Relaxed crystal structures

Lu2Co7 (R-3m), relaxed in r2SCAN:
{"group": "R-3m", "cell": {"a": 4.921, "c": 35.57}, "sites": [["Lu", "6c", 0, 0, 0.3504], ["Lu", "6c", 0, 0, 0.4473], ["Co", "3a", 0, 0, 0], ["Co", "6c", 0, 0, 0.1126], ["Co", "6c", 0, 0, 0.2224], ["Co", "9d", 0.5, 0, 0.5], ["Co", "18h", 0.1683, 0.8317, 0.7238]]}

ZrCo2 (R-3m), relaxed in r2SCAN:
{"group": "R-3m", "cell": {"a": 4.907, "c": 36.225}, "sites": [["Zr", "6c", 0, 0, 0.2367], ["Zr", "6c", 0, 0, 0.3204], ["Zr", "6c", 0, 0, 0.4583], ["Co", "3a", 0, 0, 0], ["Co", "6c", 0, 0, 0.1115], ["Co", "9d", 0.5, 0, 0.5], ["Co", "18h", 0.1669, 0.8331, 0.0558]]}

Lu6Co7Ni5 (R-3m), relaxed in r2SCAN:
{"group": "R-3m", "cell": {"a": 4.929, "c": 37.445}, "sites": [["Lu", "6c", 0, 0, 0.2351], ["Lu", "6c", 0, 0, 0.3181], ["Lu", "6c", 0, 0, 0.4596], ["Co", "3a", 0, 0, 0], ["Ni", "6c", 0, 0, 0.1124], ["Ni", "9d", 0.5, 0, 0.5], ["Co", "18h", 0.1667, 0.8333, 0.0561]]}

Ti2Co3Sn2 (R-3m), relaxed in r2SCAN:
{"group": "R-3m", "cell": {"a": 4.222, "c": 41.085}, "sites": [["Sn", "3a", 0, 0, 0], ["Ti", "6c", 0, 0, 0.1225], ["Co", "6c", 0, 0, 0.1881], ["Sn", "6c", 0, 0, 0.2522], ["Co", "6c", 0, 0, 0.3146], ["Ti", "6c", 0, 0, 0.3762], ["Co", "6c", 0, 0, 0.4379], ["Sn", "3b", 0, 0, 0.5]]}

TiMnCo3Sn2 (R-3m), relaxed in r2SCAN:
{"group": "R-3m", "cell": {"a": 4.212, "c": 41.257}, "sites": [["Sn", "3a", 0, 0, 0], ["Ti", "6c", 0, 0, 0.1224], ["Co", "6c", 0, 0, 0.1892], ["Sn", "6c", 0, 0, 0.2537], ["Co", "6c", 0, 0, 0.3153], ["Mn", "6c", 0, 0, 0.3762], ["Co", "6c", 0, 0, 0.4394], ["Sn", "3b", 0, 0, 0.5]]}

Ti2Co4SnSi (R-3m), relaxed in r2SCAN:
{"group": "R-3m", "cell": {"a": 4.157, "c": 20.488}, "sites": [["Sn", "3a", 0, 0, 0], ["Co", "6c", 0, 0, 0.1295], ["Ti", "6c", 0, 0, 0.247], ["Co", "6c", 0, 0, 0.3818], ["Si", "3b", 0, 0, 0.5]]}

Ti2Co4SnSi (R-3m), relaxed in PBE:
{"group": "R-3m", "cell": {"a": 4.181, "c": 20.635}, "sites": [["Sn", "3a", 0, 0, 0], ["Co", "6c", 0, 0, 0.1299], ["Ti", "6c", 0, 0, 0.2471], ["Co", "6c", 0, 0, 0.3827], ["Si", "3b", 0, 0, 0.5]]}
